Relaxed surfaces of RuBeSi (I4mm)

Miller indices refer to the conventional cell with roughly a = 2.9 Å, c = 7.3 Å. A slab's termination, or an adsorbate's site, needn't be the most stable one. Unless it was free, the lattice is the bulk crystal's, which may come from another functional.

A (110) slab (7 Be, 7 Ru and 7 Si atoms), relaxed in r2SCAN:
21
Lattice="4.1841 0 0 -2.092 3.8092 0 0 0 26.9722" pbc="T T F"
Si 2.092 1.39 7.22
Be 0 2.625 7.233
Ru 0 0.084 7.291
Ru 2.092 0.067 9.325
Si 0 1.363 9.306
Be 2.092 2.648 9.273
Ru 0 0.064 11.399
Si 2.092 1.369 11.394
Be 0 2.627 11.391
Ru 2.092 0.065 13.486
Si 0 1.365 13.486
Be 2.092 2.627 13.486
Ru 0 0.064 15.574
Si 2.092 1.369 15.578
Be 0 2.627 15.581
Ru 2.092 0.067 17.647
Si 0 1.363 17.667
Be 2.092 2.648 17.699
Ru 0 0.084 19.681
Be 0 2.625 19.739
Si 2.092 1.39 19.752

A (001) slab (4 Be, 4 Ru and 4 Si atoms), relaxed in r2SCAN with the first 4 atoms held:
12
Lattice="2.9586 0 0 0 2.9586 0 0 0 28.3936" pbc="T T F"
Ru 0 0 12.266
Si 1.479 1.479 13.565
Be 0 0 14.828
Ru 1.479 1.479 16.075
Be 0 0 7.338
Ru 1.479 1.479 8.485
Si 0 0 9.757
Be 1.479 1.479 11.009
Si 0 0 17.365
Be 1.479 1.479 18.633
Ru 0 0 19.809
Si 1.479 1.479 21.113

A (211) slab (10 Be, 10 Ru and 10 Si atoms), relaxed in r2SCAN with the first 12 atoms held:
30
Lattice="4.3459 0 0 1.3247 5.8854 0 0 0 27.0204" pbc="T T F"
Si 0.194 0.843 11.121
Ru 2.394 1.973 11.55
Be 4.641 3.126 11.989
Si 2.526 4.271 12.424
Ru 4.726 5.401 12.854
Be 1.302 0.668 13.292
Si 3.533 1.814 13.728
Ru 1.387 2.943 14.157
Be 3.634 4.096 14.596
Si 1.519 5.242 15.032
Ru 2.394 0.485 15.461
Be 4.641 1.639 15.9
Si 4.56 2.501 7.42
Ru 2.379 3.457 7.726
Be 4.655 4.709 8.077
Si 2.554 5.708 8.498
Ru 3.477 0.987 8.945
Be 1.391 2.118 9.372
Si 3.544 3.313 9.823
Ru 1.393 4.435 10.266
Be 3.643 5.583 10.675
Si 2.524 2.797 16.329
Ru 4.733 3.912 16.752
Be 2.621 5.05 17.267
Si 3.454 0.386 17.642
Ru 1.33 1.463 18.038
Be 3.631 2.656 18.544
Si 1.519 3.619 19.008
Ru 3.762 4.87 19.277
Be 1.692 5.822 19.42
